Relaxed point defects in Cu2AgAsS4 (Pmn21)

Each is one defect in a periodic cell, named by the atoms that it adds and removes. Nearby atoms may have rearranged, and its site needn't be the most stable one. Unless it was free, the lattice is the bulk crystal's, which may come from another functional.

S in place of one Ag atom (Ag7As8Cu16S33, charge +1), loosely relaxed in r2SCAN:
64
Lattice="7.7309 6.4298 -6.2666 7.7309 -6.4298 -6.2666 -7.7309 6.4298 -6.2666" pbc="T T T"
S 7.731 5.468 -16.261
Cu 5.793 4.347 -15.682
Cu 9.674 4.348 -15.679
Ag 3.852 7.454 -15.65
S 7.732 1.272 -13.486
S 2.069 4.231 -13.398
S 5.646 4.253 -13.409
S 9.808 4.254 -13.408
S 2.037 10.697 -13.397
S 3.894 1.01 -13.111
S 11.563 1.008 -13.11
S 3.842 7.414 -13.144
As 3.862 5.275 -12.565
Ag 7.726 5.488 -12.552
Cu 1.949 8.559 -12.554
Cu 1.949 2.09 -12.516
Cu 5.894 2.175 -12.549
Cu 9.566 2.18 -12.545
Ag -0.005 11.96 -12.509
S 3.869 -1.332 -10.338
S 11.594 -1.332 -10.336
S -1.776 2.228 -10.251
S 5.944 2.232 -10.274
S 9.514 2.231 -10.271
S 3.858 5.033 -10.344
S -1.79 8.653 -10.274
S 1.786 8.655 -10.274
S 1.775 2.228 -10.249
S 7.728 -1.259 -9.975
S 7.731 5.437 -10.043
S -0.001 5.497 -10.048
Cu 5.685 -2.29 -9.38
Cu 9.778 -2.287 -9.379
Ag 3.878 1.022 -9.384
As 0 1.186 -9.433
As 7.729 1.235 -9.414
Cu -1.884 4.398 -9.384
Cu 1.885 4.4 -9.385
Cu 5.814 4.368 -9.403
Cu 9.65 4.369 -9.404
As -0.002 7.655 -9.417
Ag -3.792 7.367 -9.337
Ag 3.785 7.365 -9.337
S 7.73 -4.993 -7.215
S 0.001 1.413 -7.217
S 7.73 1.427 -7.192
S -2.204 4.178 -7.172
S 2.199 4.181 -7.172
S 5.658 -2.201 -7.131
S 5.689 4.265 -7.13
S 3.889 0.983 -6.878
Cu 5.78 -4.345 -6.251
As 3.867 -1.157 -6.3
Ag 7.726 -0.946 -6.289
Cu -1.956 2.096 -6.296
Cu 1.958 2.099 -6.298
Cu 5.781 2.129 -6.287
As -3.899 5.295 -6.305
As 3.895 5.293 -6.302
S -0.004 5.047 -5.622
S 3.874 -1.395 -4.079
S -1.825 2.075 -4.022
S 1.821 2.078 -4.023
As 0 1.136 -3.165

S in place of one Cu atom (Ag8As8Cu15S33, charge +1), loosely relaxed in r2SCAN:
64
Lattice="7.7309 6.4298 -6.2666 7.7309 -6.4298 -6.2666 -7.7309 6.4298 -6.2666" pbc="T T T"
S 7.704 5.411 -16.299
Cu 5.77 4.29 -15.688
Cu 9.62 4.293 -15.695
S 7.795 1.317 -13.482
S 1.998 4.458 -13.458
S 5.575 4.203 -13.421
S 9.79 4.224 -13.416
S 2.04 10.71 -13.4
S 4.104 0.849 -13.243
S 3.873 7.462 -13.177
S 11.6 0.968 -13.133
Cu 5.9 2.09 -12.563
Cu 9.692 2.108 -12.551
As 3.828 5.327 -12.593
Cu 1.957 8.585 -12.579
Ag 7.668 5.329 -12.504
S 2.351 2.233 -11.782
S 3.821 -1.38 -10.358
S 3.883 5.129 -10.357
S 11.588 -1.357 -10.349
S -1.765 2.166 -10.315
S 5.997 2.236 -10.296
S 9.526 2.218 -10.276
S -1.8 8.601 -10.26
S 1.763 8.614 -10.299
S 7.692 -0.973 -9.99
S -0.038 5.431 -10.01
S 7.719 5.453 -10.017
S 2.01 2.254 -9.877
Cu 5.754 -2.096 -9.404
Cu 9.634 -2.099 -9.427
Ag 11.576 1.002 -9.407
As -0.077 1.086 -9.356
As 7.759 1.185 -9.433
Cu -1.947 4.255 -9.44
Cu 5.791 4.344 -9.41
Cu 9.652 4.339 -9.405
Ag 3.831 7.441 -9.356
As -0.004 7.589 -9.439
Ag 4.209 0.821 -9.264
Cu 1.958 4.54 -9.339
S 7.76 -4.977 -7.318
S 7.741 1.404 -7.216
S -2.091 4.146 -7.168
S 5.605 -2.236 -7.127
S -0.018 1.275 -7.149
S 5.63 4.216 -7.136
S 2.042 4.262 -7.098
S 3.853 0.97 -6.835
Cu 5.829 -4.407 -6.314
As 3.836 -1.192 -6.29
Cu -1.922 2.052 -6.274
Cu 1.916 2.116 -6.304
Cu 5.797 2.089 -6.264
As -3.847 5.185 -6.326
As 3.864 5.259 -6.297
Ag 7.636 5.59 -6.276
Ag 7.592 -0.937 -6.236
Ag -0.095 5.408 -6.211
S 3.856 -1.364 -4.066
S -1.839 2.22 -4.024
S 1.725 2.218 -4.038
Ag 3.749 1 -3.158
As -0.076 1.171 -3.197

S in place of one As atom (Ag8As7Cu16S33, charge +1), relaxed in r2SCAN:
64
Lattice="7.7309 6.4298 -6.2666 7.7309 -6.4298 -6.2666 -7.7309 6.4298 -6.2666" pbc="T T T"
S 7.731 5.517 -16.382
Cu 5.887 4.377 -15.672
Cu 9.578 4.382 -15.674
Ag 3.888 7.403 -15.647
S 7.733 1.348 -13.456
S 2.102 4.229 -13.388
S 5.69 4.257 -13.383
S 9.775 4.259 -13.385
S 2.086 10.657 -13.395
S 3.88 0.994 -13.112
S 11.583 0.997 -13.111
S 3.835 7.407 -13.122
As 3.883 5.255 -12.553
Ag 7.733 5.68 -12.6
Cu 1.944 2.096 -12.522
Cu 5.822 2.119 -12.527
Cu 9.64 2.124 -12.526
Ag 0 5.451 -12.525
Cu 1.922 8.538 -12.512
S 3.843 -1.377 -10.332
S 11.622 -1.378 -10.331
S -1.686 2.157 -10.269
S 1.692 2.158 -10.267
S 3.848 4.992 -10.329
S 5.949 2.19 -10.246
S 9.517 2.19 -10.244
S -1.78 8.643 -10.237
S 1.785 8.642 -10.235
S 7.732 -0.988 -9.991
S 7.732 5.437 -10.043
S 0.001 5.46 -10.012
S 0.004 1.15 -9.521
Cu 5.788 -2.097 -9.402
Cu 9.674 -2.097 -9.402
Ag 3.851 0.972 -9.376
As 7.733 1.158 -9.419
Cu -1.91 4.291 -9.371
Cu 1.916 4.297 -9.374
Cu 5.821 4.331 -9.402
Cu 9.646 4.332 -9.404
Ag -3.841 7.347 -9.363
Ag 3.848 7.349 -9.36
As 0.003 7.596 -9.411
S 7.732 -5.028 -7.213
S 7.734 1.375 -7.195
S 5.631 -2.201 -7.123
S 0.002 1.613 -7.094
S -2.101 4.215 -7.095
S 2.105 4.218 -7.096
S 5.645 4.228 -7.127
S 3.898 0.978 -6.852
Cu 5.791 -4.335 -6.257
As 3.853 -1.175 -6.286
As -3.871 5.27 -6.287
As 3.875 5.273 -6.285
Ag 7.733 5.452 -6.346
Cu -1.957 1.992 -6.216
Cu 1.96 1.998 -6.216
Cu 5.814 2.108 -6.247
Ag 0 5.429 -6.237
S 3.89 -1.44 -4.063
S -1.797 2.188 -3.956
S 1.801 2.186 -3.954
As 0.002 1.144 -3.172

Ag in place of one S atom (Ag9As8Cu16S31, charge +1), loosely relaxed in r2SCAN:
64
Lattice="7.7309 6.4298 -6.2666 7.7309 -6.4298 -6.2666 -7.7309 6.4298 -6.2666" pbc="T T T"
S 7.73 5.485 -16.246
Cu 5.786 4.442 -15.669
Cu 9.577 4.294 -15.641
Ag 3.995 7.437 -15.632
S 7.767 1.351 -13.441
S 5.608 4.242 -13.409
S 9.778 4.225 -13.362
S 1.963 4.29 -13.413
S 2.036 10.661 -13.395
Cu 2.088 2.088 -13.23
S 11.621 0.968 -13.143
S 3.853 7.38 -13.094
S 3.952 1 -12.991
As 3.816 5.234 -12.594
Cu 9.711 2.095 -12.516
Cu 5.915 2.191 -12.5
Ag 7.708 5.515 -12.54
Cu 1.945 8.532 -12.511
Ag -0.036 11.882 -12.454
Ag 2.271 2.517 -10.491
S 3.785 -1.442 -10.322
S 11.537 -1.377 -10.297
S -1.695 2.19 -10.267
S 3.787 4.708 -10.326
S 6.02 2.228 -10.232
S 9.577 2.155 -10.235
S 1.776 8.586 -10.229
S -1.805 8.689 -10.209
S 7.661 -1.005 -9.971
S 7.713 5.4 -10.027
S -0.078 5.466 -9.972
As 0.213 1.248 -9.505
Cu 5.728 -2.146 -9.385
Cu 9.582 -2.145 -9.435
As 7.784 1.146 -9.395
Cu -1.989 4.279 -9.404
Cu 9.684 4.293 -9.411
Ag 3.78 7.174 -9.406
As -0.045 7.627 -9.401
Ag 4.293 0.722 -9.282
Cu 5.809 4.37 -9.335
Ag -3.948 7.522 -9.256
Cu 1.929 4.885 -9.184
S 7.713 -5.099 -7.26
S -0.009 1.396 -7.271
S 7.734 1.404 -7.178
S 5.601 -2.213 -7.107
S -2.13 4.204 -7.128
S 5.622 4.214 -7.078
S 2.044 4.269 -7.045
S 3.857 0.976 -6.865
Cu 5.817 -4.339 -6.253
As 3.823 -1.176 -6.264
Cu -1.942 2.09 -6.273
Cu 1.919 2.091 -6.337
As -3.908 5.217 -6.279
Ag 7.579 -0.918 -6.205
Cu 5.779 2.084 -6.212
As 3.86 5.272 -6.244
Ag -0.116 5.442 -6.197
S 3.851 -1.286 -4.028
S -1.886 2.133 -3.987
S 1.714 2.169 -4.049
As -0.066 1.12 -3.211

Ag in place of one S atom (Ag9As8Cu16S31, charge -1), loosely relaxed in r2SCAN:
64
Lattice="7.7309 6.4298 -6.2666 7.7309 -6.4298 -6.2666 -7.7309 6.4298 -6.2666" pbc="T T T"
S 7.73 5.397 -16.235
Cu 5.806 4.314 -15.601
Cu 9.657 4.317 -15.6
Ag 3.882 7.524 -15.579
S 7.731 1.605 -13.547
S 1.952 10.72 -13.35
S 2.106 4.222 -13.33
S 5.619 4.194 -13.344
S 9.84 4.196 -13.343
S 3.898 0.938 -13.111
S 11.562 0.941 -13.111
S 3.882 7.485 -13.075
Cu 1.996 2.023 -12.667
Cu 5.777 2.051 -12.49
Cu 9.684 2.053 -12.489
As 3.892 5.312 -12.531
Ag 7.727 5.311 -12.489
Cu 1.946 8.59 -12.499
Ag -0.002 12.018 -12.466
S -1.75 2.077 -10.4
S 1.742 2.086 -10.402
S 3.927 5.204 -10.277
S 3.822 -1.26 -10.192
S 11.641 -1.269 -10.195
S 5.956 2.236 -10.225
S 9.502 2.237 -10.224
S -1.741 8.664 -10.242
S 1.742 8.667 -10.241
S 7.731 -0.948 -9.969
S 7.727 5.495 -10.014
As 0.002 7.452 -9.494
Cu 5.765 -2.075 -9.369
Cu 9.696 -2.07 -9.366
As -0.002 1.09 -9.401
As 7.73 1.207 -9.368
Cu 2.476 3.849 -9.354
Cu -2.464 3.852 -9.36
Ag 3.836 1.103 -9.312
Cu 5.814 4.361 -9.346
Cu 9.642 4.366 -9.349
Ag -3.842 7.583 -9.333
Ag 3.845 7.588 -9.333
Ag 0.006 4.854 -9.054
S 7.733 -4.97 -7.263
S -1.83 4.229 -7.274
S 1.837 4.229 -7.27
S 0.002 1.204 -7.174
S 5.621 -2.213 -7.066
S 7.732 1.385 -7.131
S 5.775 4.287 -7.081
S 3.849 1.055 -6.807
Ag 7.726 -1.046 -6.586
Cu 5.741 -4.415 -6.397
As 3.84 -1.119 -6.264
Cu -1.869 2.149 -6.323
Cu 1.872 2.151 -6.318
Cu 5.787 2.156 -6.234
As -3.853 5.178 -6.235
As 3.855 5.181 -6.236
Ag 0 5.815 -6.164
S 3.805 -1.229 -4.01
S -1.779 2.262 -4.034
S 1.778 2.262 -4.031
As 0 1.212 -3.214

Ag in place of one S atom (Ag9As8Cu16S31, charge -3), loosely relaxed in r2SCAN:
64
Lattice="7.7309 6.4298 -6.2666 7.7309 -6.4298 -6.2666 -7.7309 6.4298 -6.2666" pbc="T T T"
S 7.706 5.351 -16.376
Cu 9.659 4.259 -15.784
Cu 5.774 4.285 -15.705
S 7.789 1.358 -13.468
S 9.82 4.312 -13.49
S 3.692 7.285 -13.467
S 2.078 4.185 -13.386
S 5.626 4.27 -13.421
S 2.017 10.758 -13.377
S 3.961 1.014 -13.123
S 11.702 1.124 -13.021
Cu 1.947 2.026 -12.638
Cu 9.704 2.175 -12.562
Cu 2.014 8.573 -12.584
Cu 5.881 2.168 -12.512
As 3.797 5.231 -12.473
Ag 7.726 5.313 -12.488
Ag 0.031 5.478 -12.535
Cu 4.887 8.679 -12.366
S 1.723 2.016 -10.37
S 3.812 -1.191 -10.327
S 11.644 -1.248 -10.343
S -1.621 2.203 -10.292
S 9.481 2.273 -10.27
S 1.951 8.537 -10.284
S -1.782 8.596 -10.253
S 6.04 2.265 -10.228
S 3.795 4.817 -10.143
S 7.756 -1.096 -9.971
S 0.043 5.443 -10.016
S 7.739 5.519 -10.02
Ag 11.674 1.183 -9.692
Cu 9.737 -2.158 -9.455
Cu 5.769 -2.125 -9.512
As 0.076 7.611 -9.477
As 7.773 1.138 -9.415
Ag 3.888 1.213 -9.43
Cu -1.823 4.319 -9.361
Cu 9.637 4.464 -9.391
As 0.026 1.014 -9.259
Cu 1.816 4.082 -9.322
Cu 5.833 4.475 -9.288
Ag -3.495 6.997 -9.306
Ag 3.872 7.068 -9.169
S 7.777 -4.981 -7.425
S 5.684 -2.168 -7.202
S 7.745 1.43 -7.178
S 1.347 3.619 -7.152
S -2.135 4.21 -7.103
S 5.635 4.342 -7.038
S 3.972 0.981 -6.935
Ag -0.296 1.787 -6.594
Cu 5.981 -4.285 -6.308
As 3.923 -1.169 -6.331
Cu 5.792 2.202 -6.264
As -3.9 5.311 -6.272
As 3.668 5.332 -6.346
Ag 7.658 5.676 -6.312
Ag 0.096 5.538 -6.177
Cu 2.389 2.145 -5.924
S 3.904 -1.622 -4.108
S -2.279 2.217 -4.013
S 2.336 2.084 -3.724
As 0.126 1.408 -3.477

Cu in place of one S atom (Ag8As8Cu17S31, charge +1), loosely relaxed in r2SCAN:
64
Lattice="7.7309 6.4298 -6.2666 7.7309 -6.4298 -6.2666 -7.7309 6.4298 -6.2666" pbc="T T T"
S 7.798 5.551 -16.257
Cu 9.606 4.284 -15.654
Cu 5.851 4.495 -15.689
Ag 4.063 7.452 -15.63
S 7.787 1.35 -13.442
S 5.601 4.241 -13.424
S 9.773 4.235 -13.368
S 1.936 4.263 -13.427
S 2.036 10.662 -13.41
S 11.624 0.965 -13.157
Cu 2.071 2.082 -13.076
S 3.849 7.348 -13.076
S 3.954 0.994 -13.004
As 3.784 5.182 -12.597
Ag 7.699 5.55 -12.556
Cu 9.725 2.108 -12.509
Cu 5.931 2.195 -12.517
Cu 1.956 8.535 -12.521
Ag -0.035 11.858 -12.455
S 3.796 -1.396 -10.323
S 11.557 -1.371 -10.286
S -1.631 2.217 -10.289
Cu 2.2 2.628 -10.339
S 3.664 4.487 -10.321
S 9.6 2.138 -10.229
S 6.045 2.233 -10.246
S 1.82 8.571 -10.23
S -1.77 8.729 -10.215
S 7.653 -1.021 -9.969
S 7.659 5.397 -10.036
S -0.115 5.495 -9.976
As 0.305 1.327 -9.531
Cu 5.712 -2.191 -9.408
Cu 9.591 -2.148 -9.444
As 7.794 1.132 -9.403
Cu -2.024 4.281 -9.409
Cu 9.628 4.291 -9.435
Ag 3.804 7.073 -9.422
As -0.022 7.649 -9.404
Ag 4.197 0.83 -9.324
Cu 5.73 4.376 -9.342
Ag -3.888 7.525 -9.263
Cu 1.853 4.855 -9.142
S 0.033 1.435 -7.299
S 7.71 -5.114 -7.245
S 7.74 1.403 -7.186
S 5.594 -2.215 -7.126
S -2.138 4.192 -7.134
S 5.614 4.218 -7.077
S 2.036 4.269 -7.004
S 3.867 0.979 -6.876
Cu 5.812 -4.336 -6.264
As 3.822 -1.176 -6.272
Cu -1.937 2.064 -6.294
Cu 1.944 2.082 -6.306
As -3.911 5.22 -6.284
Ag 7.565 -0.916 -6.212
Cu 5.787 2.089 -6.214
As 3.859 5.277 -6.232
Ag -0.147 5.45 -6.194
S 3.816 -1.289 -4.032
S -1.879 2.099 -3.999
S 1.733 2.151 -4.028
As -0.052 1.112 -3.196

Cu in place of one S atom (Ag8As8Cu17S31, charge -1), loosely relaxed in r2SCAN:
64
Lattice="7.7309 6.4298 -6.2666 7.7309 -6.4298 -6.2666 -7.7309 6.4298 -6.2666" pbc="T T T"
S 7.731 5.362 -16.262
Cu 5.826 4.245 -15.608
Cu 9.638 4.245 -15.608
Ag 3.876 7.473 -15.581
S 7.731 1.726 -13.539
S 2.118 4.219 -13.348
S 5.602 4.18 -13.343
S 9.858 4.181 -13.343
S 1.956 10.727 -13.344
S 3.887 0.922 -13.11
S 11.573 0.923 -13.111
S 3.897 7.509 -13.081
Cu 1.981 2.01 -12.654
Cu 5.756 2.022 -12.462
Cu 9.705 2.023 -12.463
As 3.888 5.321 -12.537
Ag 7.729 5.273 -12.499
Cu 1.949 8.593 -12.486
Ag 0 12.041 -12.495
S -1.752 2.06 -10.392
S 1.745 2.062 -10.394
S 3.881 5.172 -10.285
S 3.784 -1.296 -10.239
S 11.677 -1.302 -10.24
S 5.949 2.241 -10.203
S 9.511 2.242 -10.203
S -1.732 8.578 -10.227
S 1.732 8.579 -10.227
S 7.728 5.49 -10.022
S 7.729 -0.937 -9.928
Cu 5.734 -2.079 -9.391
Cu 9.723 -2.074 -9.39
As -0.002 1.06 -9.431
Cu -2.283 3.934 -9.405
Cu 2.287 3.932 -9.407
As 0.001 7.373 -9.421
Ag 3.847 1.05 -9.312
As 7.731 1.229 -9.347
Cu 5.796 4.379 -9.347
Cu 9.66 4.383 -9.349
Ag -3.881 7.556 -9.337
Ag 3.884 7.562 -9.336
Cu 0.004 5.075 -8.608
S 7.732 -4.94 -7.288
S -1.68 4.278 -7.323
S 1.687 4.274 -7.323
S 0.001 1.156 -7.21
S 5.611 -2.213 -7.083
S 7.733 1.391 -7.115
S 5.774 4.296 -7.076
S 3.835 1.079 -6.811
Ag 7.729 -1.056 -6.66
Cu 5.752 -4.423 -6.386
Cu -1.832 2.182 -6.369
Cu 1.832 2.179 -6.361
As 3.843 -1.11 -6.27
As -3.836 5.158 -6.267
As 3.838 5.159 -6.268
Cu 5.786 2.162 -6.22
Ag 0.004 6.001 -6.058
S -1.775 2.268 -4.069
S 1.775 2.267 -4.063
S 3.849 -1.262 -4.018
As -0.001 1.216 -3.239

Cu in place of one S atom (Ag8As8Cu17S31, charge -3), relaxed in r2SCAN:
64
Lattice="7.7309 6.4298 -6.2666 7.7309 -6.4298 -6.2666 -7.7309 6.4298 -6.2666" pbc="T T T"
S 7.707 5.433 -16.119
Cu 9.682 4.255 -15.708
Cu 5.716 4.484 -15.6
S 7.868 1.433 -13.481
S 2.165 4.515 -13.483
S 9.854 4.22 -13.398
S 2.001 10.819 -13.446
S 11.796 0.952 -13.263
S 5.578 4.381 -13.345
S 3.838 7.562 -13.301
S 4.202 1.052 -13.23
Cu 2.463 2.325 -13.218
Cu 9.881 2.042 -12.587
Cu 1.954 8.659 -12.586
S 0.489 1.608 -12.528
Cu 6.034 2.32 -12.5
Ag 7.771 5.404 -12.538
As 3.852 5.527 -12.317
Cu 1.683 2.335 -10.752
S 11.517 -1.503 -10.335
S 3.802 -1.191 -10.302
S 6.124 2.134 -10.255
S 9.623 2.168 -10.306
S 1.887 8.533 -10.288
S -1.726 8.704 -10.269
S 3.464 3.558 -10.197
S -1.821 2.152 -10.057
S 7.634 -1.065 -9.969
S 7.512 5.407 -10.047
S -0.047 5.468 -10.01
Ag 3.942 6.831 -9.611
Cu 9.536 -2.187 -9.461
Ag 11.611 0.81 -9.474
Cu 9.514 4.359 -9.481
Cu 5.625 -2.25 -9.417
Ag 3.732 1.137 -9.397
As 7.854 1.102 -9.445
Cu -1.956 4.332 -9.404
Cu 5.593 4.279 -9.405
As 0.029 7.646 -9.443
As 0.147 1.23 -9.35
Cu 1.809 4.574 -9.214
S 7.767 1.39 -7.212
S 5.664 -2.269 -7.131
S -0.075 1.353 -7.104
S 5.664 4.244 -7.105
S -2.123 4.295 -7.116
S 1.992 4.292 -6.964
S 3.826 1.014 -6.875
As 3.889 -1.163 -6.297
Ag 7.73 -1.017 -6.279
Cu 5.783 2.097 -6.286
Cu -2.01 2.159 -6.313
As 3.87 5.271 -6.282
As -3.902 5.357 -6.324
Cu 1.865 2.107 -6.242
Ag -0.146 5.567 -6.195
Ag 7.59 5.61 -6.166
Cu 6.032 -4.236 -6.077
S 3.805 -1.371 -4.059
S -1.922 2.095 -4.055
S 1.625 2.074 -3.965
Ag 3.822 1.062 -3.201
As -0.189 1.112 -2.906

Cu in place of one S atom (Ag8As8Cu17S31, charge -2, atomic moments summing to 0.8 μB), loosely relaxed in r2SCAN:
64
Lattice="7.7309 6.4298 -6.2666 7.7309 -6.4298 -6.2666 -7.7309 6.4298 -6.2666" pbc="T T T"
S 7.697 5.417 -16.138
Cu 9.665 4.246 -15.715
Cu 5.728 4.409 -15.595
S 7.871 1.43 -13.479
S 2.158 4.529 -13.518
S 9.845 4.224 -13.406
S 2.001 10.812 -13.444
S 5.59 4.356 -13.348
S 3.88 7.549 -13.265
S 11.797 0.966 -13.233
S 4.169 1.058 -13.221
Cu 2.426 2.346 -13.217
Cu 9.877 2.05 -12.582
Cu 1.979 8.653 -12.599
S 0.456 1.641 -12.509
Cu 6.024 2.29 -12.498
Ag 7.76 5.431 -12.535
As 3.854 5.485 -12.342
Cu 1.68 2.319 -10.727
S 11.538 -1.464 -10.313
S 3.797 -1.222 -10.315
S 6.111 2.132 -10.25
S 9.606 2.173 -10.301
S 1.884 8.519 -10.292
S -1.732 8.683 -10.277
S 3.414 3.573 -10.153
S -1.833 2.162 -10.06
S 7.502 5.409 -10.05
S 7.642 -1.063 -9.967
S -0.051 5.47 -10.012
Ag 3.943 6.925 -9.561
Cu 9.551 -2.213 -9.499
Cu 9.505 4.367 -9.477
Cu 5.644 -2.234 -9.416
Ag 11.589 0.86 -9.443
Ag 3.776 1.115 -9.446
As 7.848 1.1 -9.436
As 0.102 1.197 -9.39
Cu 5.575 4.269 -9.386
Cu -1.97 4.35 -9.41
As 0.025 7.64 -9.438
Cu 1.791 4.608 -9.143
S -0.039 1.368 -7.161
S 7.782 1.393 -7.21
S 5.653 -2.253 -7.126
S 5.672 4.243 -7.098
S -2.132 4.301 -7.125
S 3.859 0.995 -6.905
S 2 4.309 -6.92
As 3.879 -1.169 -6.303
Ag 7.727 -1.01 -6.277
Cu 1.92 2.083 -6.285
Cu 5.795 2.092 -6.29
Cu -1.964 2.166 -6.304
As 3.889 5.272 -6.257
As -3.909 5.357 -6.326
Ag -0.17 5.577 -6.185
Ag 7.61 5.624 -6.189
Cu 5.974 -4.281 -6.089
S 3.795 -1.371 -4.067
S -1.888 2.105 -4.048
S 1.643 2.06 -4.006
Ag 3.833 1.056 -3.198
As -0.147 1.111 -2.922

Cu in place of one As atom (Ag8As7Cu17S32, charge -2, atomic moments summing to 1.7 μB), loosely relaxed in r2SCAN:
64
Lattice="7.7309 6.4298 -6.2666 7.7309 -6.4298 -6.2666 -7.7309 6.4298 -6.2666" pbc="T T T"
S 7.73 5.396 -16.228
Cu 5.847 4.297 -15.72
Cu 9.616 4.302 -15.711
Ag 3.966 7.464 -15.686
S 7.739 1.369 -13.484
S 5.641 4.242 -13.415
S 2.086 4.254 -13.401
S 9.821 4.252 -13.412
S 2.086 10.684 -13.386
S 3.868 0.993 -13.143
S 11.602 0.992 -13.143
S 3.88 7.418 -13.136
Cu 9.681 2.124 -12.55
As 3.871 5.275 -12.56
Cu 1.948 2.124 -12.49
Cu 5.798 2.117 -12.547
Ag -0.003 5.442 -12.467
Ag 7.724 5.52 -12.528
Cu 1.948 8.533 -12.548
Ag 0.008 11.902 -12.399
S 3.854 -1.378 -10.33
S 11.608 -1.379 -10.332
S -1.74 2.188 -10.287
S 1.746 2.183 -10.282
S 5.937 2.203 -10.256
S 9.528 2.198 -10.257
S 3.869 5.087 -10.324
S -1.789 8.585 -10.27
S 1.784 8.59 -10.27
S 7.731 -0.977 -10.017
S 0.004 5.379 -9.955
S 7.733 5.45 -9.989
Cu 1.933 4.243 -9.453
Cu 5.798 -2.086 -9.406
Cu 9.663 -2.085 -9.407
Ag 3.773 1.036 -9.413
As 7.732 1.172 -9.447
Cu -1.933 4.243 -9.446
Cu 5.798 4.345 -9.397
Cu 9.666 4.342 -9.4
Ag -3.878 7.415 -9.371
Ag 3.864 7.418 -9.374
As -0.002 7.558 -9.45
Cu -0.001 1.133 -9.313
S 7.735 1.366 -7.217
S 7.738 -5.035 -7.141
S 5.644 -2.18 -7.135
S 0.005 1.4 -7.096
S -2.093 4.19 -7.137
S 2.095 4.198 -7.139
S 5.651 4.248 -7.115
S 3.854 0.984 -6.867
As 3.867 -1.157 -6.289
Cu 5.789 2.093 -6.28
As -3.847 5.27 -6.294
As 3.854 5.269 -6.296
Ag -0.002 5.422 -6.286
Cu 5.8 -4.313 -6.229
Cu -1.907 2.103 -6.225
Cu 1.918 2.11 -6.234
S 3.864 -1.345 -4.056
S -1.784 2.202 -3.935
S 1.786 2.204 -3.94
As 0.003 1.168 -3.106

Cu in place of one As atom (Ag8As7Cu17S32, charge -1, atomic moments summing to 0.8 μB), loosely relaxed in r2SCAN:
64
Lattice="7.7309 6.4298 -6.2666 7.7309 -6.4298 -6.2666 -7.7309 6.4298 -6.2666" pbc="T T T"
S 7.729 5.428 -16.216
Cu 5.857 4.297 -15.734
Cu 9.605 4.301 -15.73
Ag 3.956 7.473 -15.682
S 7.737 1.376 -13.467
S 2.091 4.242 -13.399
S 5.648 4.247 -13.414
S 9.814 4.253 -13.415
S 2.073 10.68 -13.388
S 3.875 0.976 -13.141
S 11.594 0.978 -13.143
S 3.88 7.413 -13.136
As 3.869 5.271 -12.555
Cu 1.953 8.538 -12.555
Cu 1.95 2.119 -12.493
Cu 5.791 2.119 -12.543
Cu 9.684 2.124 -12.543
Ag 0 5.433 -12.478
Ag 7.726 5.499 -12.529
Ag 0.006 11.913 -12.391
S 3.855 -1.361 -10.316
S 11.608 -1.365 -10.316
S -1.748 2.169 -10.291
S 1.753 2.171 -10.285
S 5.938 2.205 -10.254
S 9.528 2.204 -10.254
S 3.864 5.089 -10.314
S -1.776 8.598 -10.273
S 1.771 8.603 -10.276
S 7.73 -0.973 -10.014
S 0.003 5.371 -9.967
S 7.731 5.458 -9.983
Cu -1.935 4.227 -9.456
Cu 1.938 4.231 -9.456
Cu 5.796 -2.089 -9.407
Cu 9.663 -2.087 -9.408
Ag 3.781 1.047 -9.409
As 7.732 1.174 -9.437
Cu 5.799 4.342 -9.404
Cu 9.665 4.344 -9.407
Ag -3.871 7.42 -9.376
Ag 3.86 7.425 -9.38
As 0 7.554 -9.428
Cu -0.001 1.15 -9.302
S 7.736 1.358 -7.207
S 7.737 -5.041 -7.149
S 5.642 -2.188 -7.132
S 0.006 1.38 -7.094
S -2.088 4.2 -7.142
S 2.093 4.205 -7.141
S 5.661 4.248 -7.118
S 3.857 0.985 -6.866
As 3.865 -1.158 -6.289
Cu 5.79 2.103 -6.286
As -3.857 5.254 -6.289
As 3.863 5.256 -6.289
Ag 0 5.435 -6.278
Cu 5.794 -4.314 -6.233
Cu -1.906 2.101 -6.246
Cu 1.915 2.106 -6.249
S 3.872 -1.345 -4.048
S -1.787 2.207 -3.943
S 1.788 2.208 -3.943
As 0.002 1.174 -3.113

As in place of one S atom (Ag8As9Cu16S31, charge -1), loosely relaxed in r2SCAN:
64
Lattice="7.7309 6.4298 -6.2666 7.7309 -6.4298 -6.2666 -7.7309 6.4298 -6.2666" pbc="T T T"
S 7.687 5.442 -16.229
Cu 9.64 4.369 -15.656
Cu 5.775 4.327 -15.643
Ag 3.855 7.396 -15.621
S 7.729 1.401 -13.463
S 5.64 4.229 -13.375
S 9.836 4.226 -13.388
S 2.096 4.261 -13.431
S 2.075 10.68 -13.388
S 3.904 0.969 -13.191
S 11.617 0.985 -13.127
S 3.834 7.422 -13.119
Cu 1.983 2.102 -12.624
As 3.865 5.277 -12.551
Cu 5.794 2.096 -12.503
Cu 9.685 2.095 -12.531
Ag 0.023 5.437 -12.481
Ag 7.747 5.446 -12.533
Cu 1.904 8.55 -12.523
Ag -0.016 11.9 -12.465
S 3.868 -1.436 -10.342
S 11.584 -1.374 -10.323
S 9.509 2.195 -10.256
As 1.937 2.302 -10.308
S 3.911 5.115 -10.324
S -1.842 8.643 -10.268
S 1.731 8.656 -10.253
S -1.81 2.156 -10.215
S 5.927 2.159 -10.229
S 7.728 -0.982 -10.015
S 7.735 5.433 -10.022
S 0.029 5.458 -9.974
Cu 5.817 -2.098 -9.386
Cu 9.638 -2.103 -9.432
Ag 3.796 0.909 -9.364
As 0.077 1.2 -9.449
As 7.73 1.162 -9.423
Cu -1.883 4.308 -9.401
Cu 5.824 4.308 -9.407
Cu 9.658 4.337 -9.389
Cu 1.946 4.437 -9.368
Ag 3.81 7.458 -9.367
As -0.051 7.618 -9.43
S 7.77 -5.038 -7.169
S -0.036 1.357 -7.194
S 7.715 1.364 -7.193
S 5.666 -2.207 -7.117
S -2.078 4.23 -7.124
S 2.092 4.236 -7.124
S 5.65 4.245 -7.127
S 3.852 0.961 -6.851
As 3.885 -1.176 -6.276
Cu -1.964 2.105 -6.28
Cu 1.901 2.098 -6.276
Cu 5.771 2.107 -6.276
As -3.856 5.268 -6.294
As 3.864 5.268 -6.278
Ag 0.008 5.465 -6.265
Cu 5.826 -4.34 -6.228
S 3.886 -1.426 -4.058
S -1.8 2.195 -4
S 1.75 2.182 -3.997
Ag 3.828 0.936 -3.167
As -0.034 1.149 -3.145
